Relaxed point defects in In2SiSe4 (I222)

Each is one defect in a periodic cell, named by the atoms that it adds and removes. Nearby atoms may have rearranged, and its site needn't be the most stable one. Unless it was free, the lattice is the bulk crystal's, which may come from another functional.

One interstitial Si atom (In16Se32Si9, charge +4), relaxed in r2SCAN+rVV10:
57
Lattice="0 0 -12.868 7.9735 -7.8505 -6.434 -7.9735 -7.8505 -6.434" pbc="T T T"
Si -0.033 -11.821 -22.448
Se 1.264 -13.161 -21.095
Se -1.369 -10.58 -21.024
In -0.072 -11.939 -19.256
Si 3.802 -7.952 -19.277
In 7.871 -7.85 -19.235
Si -4.229 -7.717 -19.187
Se 5.174 -9.386 -17.966
Se -2.809 -9.039 -18.002
Se 2.561 -6.772 -17.754
Se -5.494 -6.522 -17.73
Se 1.441 -10.546 -17.539
Se -1.049 -13.268 -17.25
In -3.963 -3.961 -16.098
In 3.977 -3.98 -16.114
Si 0.201 -11.792 -16.04
In 3.968 -8.071 -16.022
In -3.999 -7.837 -16.029
Si 0.019 -3.95 -16.007
Se -1.145 -10.484 -14.744
Se -1.276 -2.6 -14.658
Se 1.644 -12.917 -14.565
Se 1.35 -5.191 -14.579
Se 5.345 -6.788 -14.276
Se -2.593 -6.52 -14.262
Se 2.944 -9.654 -14.086
Se -5.095 -9.231 -14.121
In 0.024 -7.87 -13.018
In -7.878 -7.941 -12.86
In 0.013 -11.706 -12.764
Si -3.818 -7.824 -12.848
In 0.058 -3.828 -12.815
Si 4.205 -8.05 -12.75
Se 2.786 -6.72 -11.565
Se -5.205 -6.387 -11.559
Se 5.485 -9.22 -11.289
Se -2.59 -8.996 -11.312
Se -1.452 -5.228 -11.098
Se -1.293 -13.109 -11.033
In -3.993 -3.967 -10.98
Se 1.224 -10.414 -10.902
Se 1.047 -2.512 -10.81
In 3.977 -7.921 -9.59
In -4.031 -7.71 -9.598
Si -0.211 -3.981 -9.597
In 4.001 -3.966 -9.589
Se 1.134 -5.282 -8.293
Si -3.997 -3.972 -8.341
Se -1.654 -2.856 -8.125
Se 2.591 -9.268 -7.826
Se -5.378 -8.989 -7.831
Se 5.088 -6.552 -7.677
Se -2.965 -6.127 -7.671
In -0.032 -7.92 -6.639
In -0.032 -4.07 -6.318
Se 1.283 -2.667 -4.595
Se -1.236 -5.368 -4.452

One interstitial Si atom (In16Se32Si9, charge -2), relaxed in r2SCAN+rVV10:
57
Lattice="0 0 -12.868 7.9735 -7.8505 -6.434 -7.9735 -7.8505 -6.434" pbc="T T T"
Se 1.236 -13.117 -21.194
Se -1.46 -10.639 -21.025
Si -3.928 -8.068 -19.378
In -0.037 -11.93 -19.286
Si 3.955 -7.889 -19.229
In -0.058 -8.111 -19.081
Si -5.457 -6.687 -18.243
Se 5.254 -9.249 -17.912
Se -2.701 -9.237 -17.806
Se 2.633 -6.665 -17.803
Se -1.493 -13.113 -17.5
Se 1.295 -10.693 -17.45
In -4.096 -7.472 -16.21
Si -0.065 -11.978 -16.094
In 4.022 -4.127 -16.068
Si 0.026 -3.984 -16.092
In -3.941 -11.544 -15.965
In 3.966 -8.053 -16.044
Se 1.069 -13.562 -14.931
Se 1.276 -5.327 -14.706
Se -1.182 -2.603 -14.73
Se -1.054 -10.637 -14.541
Se -5.299 -9.088 -14.38
Se 5.258 -6.674 -14.252
Se 2.638 -9.214 -14.157
Se -2.587 -6.622 -14.227
Si -3.951 -7.934 -12.954
In 0.054 -3.934 -12.878
In -0.04 -15.634 -12.825
In 0.684 -11.812 -12.826
In -7.879 -7.942 -12.808
Si 3.95 -7.889 -12.805
In -0.122 -7.923 -12.735
Se 3.28 -12.42 -12.405
Se -2.751 -9.37 -11.618
Se -5.207 -6.639 -11.526
Se 2.683 -6.491 -11.497
Se 5.205 -9.146 -11.354
Se -1.128 -12.992 -11.2
Se -1.309 -5.197 -11.063
Se 1.295 -2.618 -11.012
Se 1.049 -10.075 -10.741
In -4.028 -8.105 -9.742
Si 0 -3.957 -9.654
Si -0.07 -11.717 -9.636
In 3.924 -11.662 -9.587
In 3.886 -7.751 -9.577
In -4.062 -4.31 -8.915
Se 1.281 -5.311 -8.307
Se -1.259 -2.656 -8.226
Se -2.53 -6.899 -7.987
Se -5.16 -9.501 -7.887
Se 2.667 -9.166 -7.762
Se 5.158 -6.483 -7.716
In 0.038 -4.039 -6.446
Se -1.284 -5.277 -4.597
Se 1.345 -2.724 -4.638

One interstitial Si atom (In16Se32Si9, charge +3, atomic moments summing to 0.6 μB), relaxed in r2SCAN+rVV10:
57
Lattice="0 0 -12.868 7.9735 -7.8505 -6.434 -7.9735 -7.8505 -6.434" pbc="T T T"
Si -0.016 -11.819 -22.46
Se 1.269 -13.168 -21.109
Se -1.334 -10.563 -21.037
In -0.037 -11.928 -19.26
Si 3.838 -7.958 -19.289
Si -4.103 -7.805 -19.235
In 7.935 -7.847 -19.233
Se 5.169 -9.366 -17.93
Se -2.772 -9.144 -17.946
Se 2.599 -6.697 -17.829
Se -5.365 -6.526 -17.823
Se 1.431 -10.561 -17.503
Se -1.108 -13.234 -17.287
In 3.986 -7.956 -16.052
In -3.98 -3.964 -16.106
In 3.984 -3.968 -16.111
Si 0.156 -11.804 -16.024
In -3.989 -7.855 -16.046
Si 0.004 -3.953 -16.025
Se -1.174 -10.46 -14.74
Se -1.284 -2.595 -14.685
Se 1.319 -5.2 -14.593
Se 1.528 -12.976 -14.541
Se 5.314 -6.688 -14.251
Se -2.606 -6.533 -14.273
Se 2.803 -9.402 -14.181
Se -5.166 -9.182 -14.142
In 0.061 -7.849 -12.974
Si -3.851 -7.818 -12.857
In -0.027 -11.712 -12.779
Si 4.081 -7.965 -12.798
In 0.012 -3.838 -12.826
Se 2.752 -6.618 -11.511
Se -5.194 -6.409 -11.511
Se 5.344 -9.235 -11.381
Se -2.612 -9.067 -11.39
Se -1.446 -5.213 -11.068
Se -1.293 -13.115 -11.019
Se 1.246 -10.436 -10.935
Se 1.102 -2.55 -10.856
In -3.996 -3.966 -10.704
In 3.965 -7.911 -9.608
In -4.019 -7.818 -9.623
Si -0.17 -3.971 -9.59
In 3.992 -3.967 -9.603
Se 1.155 -5.311 -8.297
Se -1.547 -2.797 -8.111
Si -3.997 -3.969 -8.043
Se 2.597 -9.25 -7.833
Se -5.329 -9.094 -7.815
Se -2.828 -6.369 -7.757
Se 5.159 -6.602 -7.706
In -0.063 -7.932 -6.548
In 0.033 -0.091 -6.398
In 0.001 -4.064 -6.344
Se 1.282 -2.666 -4.592
Se -1.254 -5.349 -4.492

One interstitial Si atom (In16Se32Si9, charge -1, atomic moments summing to 0.6 μB), relaxed in r2SCAN+rVV10:
57
Lattice="0 0 -12.868 7.9735 -7.8505 -6.434 -7.9735 -7.8505 -6.434" pbc="T T T"
In 3.982 -11.675 -22.349
Se 1.257 -13.112 -21.25
Se -1.426 -10.625 -21.057
Si -3.931 -8.164 -19.452
In -0.014 -11.939 -19.325
Si 4.022 -7.879 -19.229
In -0.021 -8.084 -19.068
Si -5.424 -6.783 -18.292
Se 5.398 -9.168 -17.906
Se -2.758 -9.234 -17.797
Se 2.687 -6.666 -17.814
Se -1.501 -13.087 -17.538
Se 1.306 -10.688 -17.484
In -4.304 -7.664 -16.165
Si -0.085 -11.94 -16.134
In 4.024 -4.114 -16.073
Si 0.041 -3.93 -16.059
In -3.963 -11.623 -15.974
In 4.028 -8.024 -16.036
Se 1.042 -13.514 -14.943
Se 1.286 -5.278 -14.674
Se -1.149 -2.516 -14.687
Se -1.095 -10.582 -14.606
Se -5.36 -9.202 -14.292
Se -2.71 -6.653 -14.331
Se 2.642 -9.198 -14.192
Se 5.257 -6.64 -14.222
Si -3.989 -7.949 -12.954
In 0.611 -11.746 -12.878
In -0.142 -7.867 -12.781
Si 3.949 -7.899 -12.808
In 0.035 -3.913 -12.848
In -0.046 -15.496 -12.701
Se 3.185 -12.501 -12.306
Se -2.721 -9.339 -11.641
Se -5.215 -6.622 -11.531
Se 5.215 -9.208 -11.402
Se 2.699 -6.538 -11.449
Se -1.136 -12.97 -11.235
Se -1.314 -5.21 -11.049
Se 1.288 -2.622 -10.975
Se 1.037 -10.045 -10.807
In -4.012 -8.09 -9.774
Si -0.044 -11.696 -9.672
In 3.992 -7.801 -9.586
Si -0.012 -3.973 -9.625
In -4.076 -4.305 -8.919
Se 1.259 -5.332 -8.274
Se -1.28 -2.677 -8.203
Se -5.165 -9.537 -7.963
Se -2.538 -6.928 -7.975
Se 2.721 -9.146 -7.75
Se 5.302 -6.535 -7.718
In 0.027 -4.038 -6.411
In 0.031 -0.098 -6.317
Se 1.347 -2.693 -4.63
Se -1.281 -5.246 -4.531

One interstitial Se atom (In16Se33Si8, charge +2), relaxed in r2SCAN+rVV10:
57
Lattice="0 0 -12.868 7.9735 -7.8505 -6.434 -7.9735 -7.8505 -6.434" pbc="T T T"
Se 1.255 -13.008 -21.209
Se 3.101 -9.604 -20.643
In -0.039 -11.679 -19.428
Si 4.097 -8.034 -19.345
In 0.019 -7.83 -18.488
Se -2.572 -8.966 -18.099
Se 2.609 -6.716 -18.074
Se 5.431 -9.065 -17.806
Se -5.426 -6.658 -17.786
Se -1.384 -12.925 -17.614
Se 1.132 -10.21 -17.571
In 3.905 -11.67 -16.252
Si -0.176 -11.62 -16.167
In -3.936 -7.936 -16.079
In 3.959 -7.796 -16.077
In -3.933 -4.096 -16.133
Si 0.19 -4.078 -16.11
Se 1.18 -12.943 -14.905
Se -1.183 -2.764 -14.85
Se -1.411 -10.34 -14.75
Se 1.45 -5.328 -14.694
Se -5.226 -9.249 -14.259
Se 2.755 -9.196 -14.265
Se -2.731 -6.538 -14.265
Se 5.251 -6.483 -14.265
In -0.01 -11.679 -12.979
In -7.966 -7.848 -12.987
Si 4.045 -7.877 -12.877
Si -4.028 -7.844 -12.875
In 0.021 -4.029 -12.926
In 0.069 -7.868 -12.778
Se 5.385 -9.202 -11.56
Se -5.378 -6.504 -11.582
Se -2.738 -9.057 -11.406
Se 2.758 -6.64 -11.42
Se 1.398 -10.445 -11.166
Se -1.291 -12.963 -11.114
Se -1.354 -5.326 -11.118
Se 1.282 -2.745 -11.045
Si 0.06 -11.673 -9.786
In -3.914 -11.617 -9.67
In 4.035 -8.073 -9.655
In -4.066 -7.66 -9.655
Si -0.091 -4.024 -9.749
In 4.001 -4.09 -9.604
Se -1.208 -10.245 -8.403
Se 0.056 -7.706 -8.252
Se 1.198 -5.41 -8.284
Se -1.322 -2.687 -8.34
Se 5.256 -6.609 -7.857
Se -5.242 -9.131 -7.837
Se -3.142 -6.099 -7.79
In -7.964 -7.852 -6.503
Si -4.103 -7.672 -6.478
In -0.124 -3.973 -6.478
Se 1.36 -2.785 -4.729
Se -1.143 -5.513 -4.61

One interstitial Se atom (In16Se33Si8, charge +4), relaxed in r2SCAN+rVV10:
57
Lattice="0 0 -12.868 7.9735 -7.8505 -6.434 -7.9735 -7.8505 -6.434" pbc="T T T"
Si 0.037 -11.862 -22.418
Se 1.307 -13.246 -21.088
Se -1.298 -10.637 -20.975
In -0.057 -8.009 -19.378
Si 3.818 -7.923 -19.272
In 0.014 -12.018 -19.229
Si -3.944 -7.857 -19.238
Se -2.713 -9.227 -17.871
Se -5.244 -6.552 -17.872
Se 5.164 -9.281 -17.849
Se 2.557 -6.641 -17.846
Se 1.481 -10.575 -17.488
In 4.011 -11.735 -17.27
Se -1.038 -13.273 -17.214
Si 0.208 -11.806 -15.984
In -3.973 -7.891 -16.038
In 3.91 -7.843 -16.025
Se -1.164 -10.483 -14.71
Se -1.287 -2.48 -14.706
Se 1.318 -5.089 -14.583
Se 1.628 -12.928 -14.515
Se 4.05 -11.647 -14.496
Se -2.525 -6.493 -14.3
Se 2.558 -9.252 -14.187
Se 5.208 -6.624 -14.184
Se -5.09 -9.137 -14.06
In 0.086 -7.727 -13.658
Si 3.933 -7.883 -12.756
Si -3.728 -7.783 -12.825
In -0.022 -3.715 -12.835
In 0.042 -11.663 -12.724
Se 5.212 -9.209 -11.419
Se -2.348 -8.959 -11.441
Se 2.564 -6.629 -11.436
Se -5.057 -6.388 -11.427
Se -1.471 -5.097 -11.06
Se -1.218 -13.138 -11.01
Se 1.272 -10.418 -10.852
Se 1.14 -2.476 -10.876
In -3.891 -11.773 -9.712
In 3.938 -4.016 -9.695
In 3.882 -7.913 -9.579
In -3.744 -7.814 -9.594
Si -0.147 -3.875 -9.609
Se 1.141 -5.238 -8.316
Se -1.508 -2.641 -8.148
Se -5.192 -9.073 -7.863
Se 2.595 -9.283 -7.767
Se 5.128 -6.593 -7.712
Se -2.538 -6.506 -7.691
In -7.883 -7.774 -6.473
In -0.01 -4.023 -6.352
In 0.019 -0.093 -6.284
Se 1.276 -2.603 -4.614
Se -1.252 -5.283 -4.486
In -4.017 -3.96 -3.283
Si -0.013 -3.855 -3.172

One interstitial Se atom (In16Se33Si8, charge -2), relaxed in r2SCAN+rVV10:
57
Lattice="0 0 -12.868 7.9735 -7.8505 -6.434 -7.9735 -7.8505 -6.434" pbc="T T T"
Si 0.051 -11.813 -22.513
Se -1.274 -10.474 -21.202
Se 1.32 -13.083 -21.094
Si -3.996 -7.989 -19.368
In -0.049 -11.773 -19.313
In 0.078 -7.816 -19.244
Se -5.303 -6.704 -17.961
Se -2.712 -9.259 -17.939
Se 5.24 -9.107 -17.946
Se 2.685 -6.485 -17.901
Se 1.315 -10.471 -17.524
Se -1.273 -13.078 -17.43
Se -1.075 -5.716 -17.172
Si 0.049 -11.748 -16.11
In -3.955 -7.897 -16.102
In 4.015 -7.802 -16.081
Si 0.047 -4.087 -16.081
In -3.996 -11.744 -15.968
Se 1.32 -13.067 -14.719
Se -1.215 -10.413 -14.713
Se -1.259 -2.722 -14.732
Se 1.469 -5.19 -14.632
Se -5.293 -9.223 -14.292
Se 2.683 -9.014 -14.225
Se -2.711 -6.613 -14.231
Se 5.265 -6.437 -14.248
In 0.016 -11.791 -12.88
Si -3.987 -7.953 -12.892
In -7.876 -7.879 -12.941
In -0.004 -7.792 -12.854
In 0.047 -3.941 -12.867
In -0.007 -0.113 -12.9
Si 3.987 -7.719 -12.823
Se -2.696 -9.345 -11.594
Se -5.225 -6.647 -11.482
Se 2.64 -6.427 -11.48
Se 5.348 -8.852 -11.37
Se 1.471 -2.67 -11.113
Se -1.206 -13.157 -11.035
Se 1.316 -10.499 -11.048
Se -1.248 -5.147 -10.99
In -3.992 -8.092 -9.724
Si 0.05 -3.764 -9.654
In 3.956 -7.649 -9.598
In -3.842 -3.808 -9.199
Se -1.074 -2.129 -8.57
Se 1.039 -5.066 -8.071
Se -2.643 -6.841 -7.955
Se -5.331 -9.293 -7.84
Se 2.731 -9.079 -7.833
Se 5.28 -6.396 -7.744
Si 3.98 -7.769 -6.433
Se -3.361 -3.947 -6.443
In -0.803 -3.914 -6.435
Se 1.032 -2.772 -4.79
In -3.836 -4.046 -3.697
In 3.988 -3.989 -3.335

One interstitial Se atom (In16Se33Si8, charge +1, atomic moments summing to 0.7 μB), loosely relaxed in r2SCAN+rVV10:
57
Lattice="0 0 -12.868 7.9735 -7.8505 -6.434 -7.9735 -7.8505 -6.434" pbc="T T T"
Se 1.245 -13.028 -21.207
Se 3.089 -9.546 -20.601
In 0.006 -15.684 -19.383
In -0.008 -11.67 -19.41
Si 4.145 -7.979 -19.33
In 0.036 -7.842 -18.54
Se -2.739 -9.091 -18.052
Se 2.75 -6.608 -18.068
Se 5.442 -9.089 -17.804
Se -5.458 -6.632 -17.796
Se -1.339 -12.979 -17.605
Se 1.28 -10.397 -17.537
Si -0.075 -11.711 -16.164
In 3.893 -11.703 -16.144
In -4.014 -7.948 -16.082
In 3.992 -7.779 -16.09
In -3.912 -4.059 -16.092
Si 0.099 -4.011 -16.147
Se 1.193 -13.056 -14.823
Se -1.328 -10.379 -14.787
Se 1.352 -5.322 -14.758
Se -1.202 -2.671 -14.824
Se 2.738 -9.157 -14.283
Se -2.728 -6.575 -14.29
Se -5.249 -9.259 -14.221
Se 5.252 -6.473 -14.246
In -0.028 -11.727 -12.964
In 0.013 -3.998 -12.957
Si 4.03 -7.867 -12.877
Si -4.02 -7.848 -12.872
In 0.043 -7.873 -12.725
Se 5.349 -9.204 -11.554
Se -5.345 -6.495 -11.567
Se -2.735 -9.069 -11.408
Se 2.745 -6.621 -11.43
Se 1.388 -10.472 -11.173
Se -1.319 -12.966 -11.081
Se -1.363 -5.272 -11.14
Se 1.304 -2.726 -11.091
Si 0.05 -11.679 -9.77
Si -0.078 -3.978 -9.782
In -3.955 -11.638 -9.629
In 4 -8.056 -9.648
In -4.052 -7.679 -9.641
In 4.058 -4.051 -9.646
Se -1.176 -10.233 -8.389
Se 0.12 -7.664 -8.423
Se -1.29 -2.644 -8.357
Se 1.2 -5.391 -8.344
Se -5.32 -9.132 -7.874
Se 5.317 -6.615 -7.899
Se -3.114 -6.193 -7.737
In -0.108 -3.971 -6.505
Si -4.157 -7.748 -6.448
Se 1.339 -2.746 -4.739
Se -1.258 -5.352 -4.637
In 0.002 -0.018 -0.056

One interstitial Se atom (In16Se33Si8, charge +3, atomic moments summing to 0.7 μB), relaxed in r2SCAN+rVV10:
57
Lattice="0 0 -12.868 7.9735 -7.8505 -6.434 -7.9735 -7.8505 -6.434" pbc="T T T"
Si 0.058 -11.826 -22.468
Se 1.324 -13.215 -21.136
Se -1.275 -10.595 -21.036
In 0.002 -12.004 -19.286
In -0.02 -8.081 -19.252
Si 3.864 -7.913 -19.273
Si -3.897 -7.961 -19.225
Se -5.182 -6.577 -17.915
Se 2.596 -6.604 -17.886
Se -2.716 -9.307 -17.794
Se 5.159 -9.27 -17.822
Se 1.492 -10.581 -17.551
Se -1.093 -13.205 -17.268
Si 0.201 -11.777 -16.028
In -3.974 -7.878 -16.016
In 3.855 -7.836 -16.006
Se -1.09 -10.422 -14.729
Se -1.284 -2.491 -14.739
Se 1.617 -12.957 -14.6
Se 1.306 -5.115 -14.61
Se -2.608 -6.487 -14.261
Se 5.236 -6.554 -14.232
Se -5.185 -9.125 -14.086
Se 2.464 -8.997 -14.13
In 0.047 -7.633 -12.974
In 0.034 -3.687 -12.875
In 0.115 -11.651 -12.791
Si -3.822 -7.795 -12.829
Si 3.916 -7.758 -12.792
Se 5.183 -9.146 -11.478
Se -2.517 -9.072 -11.449
Se -5.103 -6.423 -11.383
Se 2.692 -6.433 -11.377
Se -1.186 -13.095 -11.069
Se -1.45 -5.122 -11.143
Se 1.31 -10.394 -10.901
In -3.959 -3.917 -10.862
Se 1.157 -2.515 -10.859
In -3.929 -11.784 -9.73
In -3.793 -7.859 -9.565
In 3.94 -7.867 -9.588
In 3.99 -3.954 -9.583
Si -0.148 -3.939 -9.63
Se 1.112 -5.308 -8.319
Se -3.925 -3.895 -8.188
Se -1.548 -2.724 -8.2
Se -5.192 -9.167 -7.817
Se 2.632 -9.245 -7.793
Se -2.429 -6.725 -7.672
Se 5.205 -6.602 -7.7
In -7.858 -7.774 -6.393
In -0.065 -4.068 -6.379
In -0.062 -0.08 -6.298
Se 1.246 -2.639 -4.659
Se -1.274 -5.322 -4.489
In -3.978 -3.945 -3.272
Si -0.016 -3.892 -3.191

One interstitial Se atom (In16Se33Si8, charge -1, atomic moments summing to 0.6 μB), relaxed in r2SCAN+rVV10:
57
Lattice="0 0 -12.868 7.9735 -7.8505 -6.434 -7.9735 -7.8505 -6.434" pbc="T T T"
Si 0.026 -11.801 -22.522
Se -1.288 -10.464 -21.191
Se 1.288 -13.083 -21.103
In -0.061 -11.774 -19.31
Si -4.012 -7.992 -19.239
In 0.114 -7.834 -19.228
Se 5.267 -9.114 -17.977
Se 2.747 -6.445 -18.033
Se -2.707 -9.303 -17.886
Se -5.318 -6.738 -17.818
Se 1.281 -10.467 -17.51
Se -1.292 -13.09 -17.437
Se -1.066 -5.7 -17.199
In 4.045 -7.712 -16.171
Si 0.019 -11.759 -16.098
Si 0.049 -4.07 -16.079
In -3.925 -7.994 -16.006
In 4.114 -11.526 -15.777
Se 1.315 -13.064 -14.718
Se -1.254 -10.442 -14.698
Se -1.28 -2.717 -14.749
Se 1.474 -5.164 -14.638
Se 2.669 -8.988 -14.364
Se 5.27 -6.412 -14.288
Se -2.702 -6.591 -14.205
Se -5.224 -9.263 -14.147
In -7.868 -7.874 -12.95
In 0.017 -11.79 -12.878
Si 3.967 -7.731 -12.937
In 0.016 -3.941 -12.876
In 0.001 -0.105 -12.914
Si -3.97 -7.881 -12.803
In 0.005 -7.793 -12.845
Se 5.288 -9.026 -11.564
Se -5.257 -6.523 -11.474
Se 2.689 -6.481 -11.493
Se -2.649 -9.133 -11.399
Se 1.47 -2.698 -11.12
Se -1.243 -13.129 -11.048
Se 1.318 -10.503 -11.045
Se -1.27 -5.153 -10.993
In -3.969 -11.707 -9.78
In 3.939 -7.873 -9.688
Si 0.051 -3.788 -9.67
In -4.044 -7.83 -9.622
In 3.983 -4.01 -9.535
Se -1.067 -2.155 -8.557
Se 1.043 -5.102 -8.095
Se 5.328 -6.567 -7.91
Se -5.277 -9.246 -7.822
Se 2.721 -9.184 -7.841
Se -2.687 -6.69 -7.738
Si 4.002 -7.824 -6.512
Se -3.386 -3.955 -6.461
In -0.726 -3.924 -6.443
Se 1.037 -2.751 -4.784
In -3.863 -4.189 -3.58

In in place of one Si atom (In17Se32Si7, charge +1), relaxed in r2SCAN+rVV10:
56
Lattice="0 0 -12.868 7.9735 -7.8505 -6.434 -7.9735 -7.8505 -6.434" pbc="T T T"
Si -0.057 -11.773 -22.459
Se 1.243 -13.06 -21.062
Se -1.362 -10.459 -21.072
In -7.869 -7.857 -19.285
In -0.042 -11.759 -19.232
Se 5.277 -9.164 -17.93
Se 2.692 -6.538 -17.921
Se -2.529 -9.241 -17.673
Se -5.447 -6.451 -17.678
Se -1.245 -13.131 -17.37
Se 1.33 -10.496 -17.439
In -3.845 -11.676 -16.263
In 3.98 -7.861 -16.096
Si 0.062 -11.78 -16.025
In -3.993 -7.848 -16.035
In 3.855 -3.835 -15.917
Se 1.242 -5.275 -14.792
Se -1.337 -2.633 -14.748
Se 1.356 -13.091 -14.631
Se -1.241 -10.485 -14.637
Se 5.275 -6.54 -14.261
Se -5.261 -9.207 -14.221
Se 2.71 -9.185 -14.244
Se -2.705 -6.502 -14.228
Si -3.982 -7.851 -12.872
In 0.02 -7.856 -12.871
Si 3.989 -7.851 -12.87
In 0.019 -3.901 -12.944
In 0.023 -11.799 -12.799
Se -2.707 -9.198 -11.514
Se 5.267 -9.158 -11.471
Se -5.258 -6.502 -11.516
Se 2.702 -6.519 -11.5
Se -1.24 -5.214 -11.103
Se 1.357 -2.617 -11.11
Se -1.33 -13.065 -10.992
Se 1.246 -10.43 -10.948
In 3.855 -11.878 -9.816
In -3.994 -7.861 -9.703
Si 0.06 -3.922 -9.711
In 3.968 -7.837 -9.64
In -3.84 -4.038 -9.487
Se -1.252 -2.572 -8.366
Se 1.33 -5.204 -8.298
Se -5.441 -9.256 -8.057
Se -2.522 -6.466 -8.071
Se 2.684 -9.161 -7.808
Se 5.272 -6.532 -7.815
In -0.112 -7.862 -6.459
In -0.045 -3.945 -6.505
In -3.991 -7.848 -6.436
Si 3.982 -7.846 -6.436
In -0.003 -0.007 -6.446
Se -1.356 -5.249 -4.664
Se 1.239 -2.643 -4.675
Si -0.061 -3.93 -3.277

In in place of one Si atom (In17Se32Si7, charge -1), relaxed in r2SCAN+rVV10:
56
Lattice="0 0 -12.868 7.9735 -7.8505 -6.434 -7.9735 -7.8505 -6.434" pbc="T T T"
Si -0.074 -11.785 -22.408
Se 1.243 -13.061 -21.021
Se -1.377 -10.496 -21.014
In -7.916 -7.873 -19.303
In -4.01 -7.863 -19.289
Si 3.963 -7.861 -19.287
In -0.041 -11.768 -19.18
Se 5.248 -9.174 -17.913
Se 2.674 -6.557 -17.906
Se -2.564 -9.26 -17.661
Se -5.444 -6.461 -17.653
Se 1.29 -10.479 -17.377
Se -1.206 -13.176 -17.333
In -3.884 -11.726 -16.164
In 3.958 -7.877 -16.073
Si 0.045 -11.798 -15.975
In -4 -7.863 -16.038
In 3.873 -3.896 -15.999
Se 1.177 -5.31 -14.793
Se -1.328 -2.619 -14.768
Se 1.337 -13.073 -14.562
Se -1.275 -10.506 -14.6
Se -5.277 -9.212 -14.211
Se 2.709 -9.204 -14.219
Se 5.247 -6.551 -14.243
Se -2.707 -6.543 -14.206
In -0.021 -3.922 -12.954
In -7.924 -7.87 -12.884
Si -3.997 -7.875 -12.854
In -0.045 -7.879 -12.852
Si 3.978 -7.865 -12.853
In -0.025 -11.81 -12.744
Se -2.719 -9.204 -11.49
Se 5.248 -9.175 -11.463
Se -5.287 -6.538 -11.506
Se 2.71 -6.523 -11.488
Se -1.264 -5.231 -11.098
Se 1.334 -2.651 -11.134
Se -1.321 -13.12 -10.929
Se 1.182 -10.42 -10.907
In 3.872 -11.844 -9.71
In -4.016 -7.875 -9.665
Si 0.045 -3.931 -9.723
In 3.97 -7.843 -9.634
In -3.887 -4.014 -9.575
Se -1.222 -2.558 -8.373
Se 1.297 -5.242 -8.32
Se -2.567 -6.466 -8.055
Se -5.444 -9.282 -8.041
Se 2.683 -9.167 -7.807
Se 5.251 -6.542 -7.789
In -0.075 -7.863 -6.452
In -0.038 -3.949 -6.52
Se -1.37 -5.234 -4.694
Se 1.239 -2.66 -4.676
Si -0.075 -3.945 -3.293

In in place of one Si atom (In17Se32Si7, charge -3), loosely relaxed in r2SCAN+rVV10:
56
Lattice="0 0 -12.868 7.9735 -7.8505 -6.434 -7.9735 -7.8505 -6.434" pbc="T T T"
Si -0.077 -11.778 -22.446
Se 1.236 -13.069 -21.063
Se -1.388 -10.518 -21.039
In -4.05 -7.98 -19.296
In -0.116 -7.968 -19.258
Si 3.975 -7.931 -19.29
In -0.084 -11.839 -19.211
Se 5.234 -9.232 -17.879
Se 2.661 -6.613 -17.936
Se -5.489 -6.551 -17.694
Se -2.642 -9.357 -17.625
Se 1.297 -10.535 -17.438
Se -1.26 -13.164 -17.325
In 3.95 -7.889 -16.081
Si 0.05 -11.806 -15.999
In -4.035 -7.874 -16.022
In 3.734 -3.953 -16.047
In -3.943 -11.775 -15.853
Se 1.143 -5.186 -14.764
Se 1.342 -13.114 -14.614
Se -1.172 -10.451 -14.609
Se -2.727 -6.452 -14.253
Se 5.217 -6.51 -14.279
Se 2.623 -9.128 -14.242
Se -5.212 -9.177 -14.1
In 0.21 -3.147 -12.977
Si 3.925 -7.81 -12.888
In -0.023 -7.492 -12.866
In 0.045 -11.813 -12.779
Si -3.915 -7.79 -12.816
In 0.052 -0.098 -12.829
Se 5.187 -9.171 -11.54
Se -2.562 -9.088 -11.498
Se -5.234 -6.471 -11.472
Se 2.724 -6.449 -11.474
Se -1.155 -4.947 -11.222
Se -1.305 -13.111 -10.98
Se 1.157 -10.383 -10.924
Se 1.681 -2.588 -10.574
In 3.89 -11.867 -9.788
In -3.981 -7.909 -9.678
In 3.987 -7.851 -9.659
In -3.753 -4.097 -9.654
Si 0.134 -3.918 -9.67
Se 1.181 -5.457 -8.291
Se -1.249 -2.639 -8.283
Se -5.491 -9.314 -8.124
Se -2.572 -6.542 -8.006
Se 2.706 -9.217 -7.838
Se 5.311 -6.652 -7.774
In -0.108 -4.125 -6.506
In 0.059 -0.119 -6.406
Se -1.372 -5.445 -4.682
Se 1.164 -2.759 -4.726
Si -0.201 -4 -3.295
Se -1.637 -2.666 -2.229

In in place of one Si atom (In17Se32Si7, charge -2, atomic moments summing to 0.6 μB), loosely relaxed in r2SCAN+rVV10:
56
Lattice="0 0 -12.868 7.9735 -7.8505 -6.434 -7.9735 -7.8505 -6.434" pbc="T T T"
Si -0.07 -11.795 -22.432
Se 1.237 -13.101 -21.064
Se -1.385 -10.534 -21.028
In -0.088 -7.956 -19.267
In -4.025 -7.905 -19.314
Si 3.957 -7.891 -19.274
In -0.052 -11.841 -19.2
In -7.927 -7.849 -19.246
Se 5.236 -9.184 -17.873
Se 2.645 -6.578 -17.916
Se -2.616 -9.331 -17.672
Se -5.445 -6.486 -17.679
Se 1.305 -10.529 -17.415
Se -1.231 -13.189 -17.314
In -4.095 -4.039 -16.15
In 3.934 -7.857 -16.065
In -3.894 -11.777 -16.01
Si 0.048 -11.806 -15.988
In -4.034 -7.911 -16.047
In 3.808 -3.891 -16.036
Se -1.512 -2.639 -14.935
Se 1.169 -5.226 -14.763
Se 1.334 -13.079 -14.568
Se -1.225 -10.453 -14.632
Se -5.265 -9.22 -14.167
Se 2.652 -9.162 -14.228
Se -2.728 -6.53 -14.249
Se 5.23 -6.527 -14.249
In 0.132 -3.479 -12.967
Si 3.952 -7.847 -12.865
In 0.007 -11.741 -12.768
Si -3.976 -7.853 -12.847
In -0.038 -7.632 -12.83
Se -2.668 -9.169 -11.493
Se 5.217 -9.21 -11.511
Se -5.273 -6.502 -11.511
Se 2.73 -6.506 -11.451
Se -1.201 -5.044 -11.191
Se -1.311 -13.1 -10.986
Se 1.181 -10.397 -10.896
Se 1.57 -2.604 -10.848
In -4.012 -7.872 -9.686
Si 0.112 -3.918 -9.703
In 4.005 -7.891 -9.638
In -3.816 -4.034 -9.603
Se 1.249 -5.35 -8.31
Se -1.209 -2.594 -8.333
Se -5.482 -9.279 -8.095
Se -2.554 -6.505 -8.059
Se 2.698 -9.205 -7.807
Se 5.266 -6.589 -7.775
In -0.079 -4.06 -6.513
In 0.037 -0.082 -6.415
Se -1.37 -5.351 -4.673
Se 1.183 -2.71 -4.703
Si -0.146 -3.972 -3.29
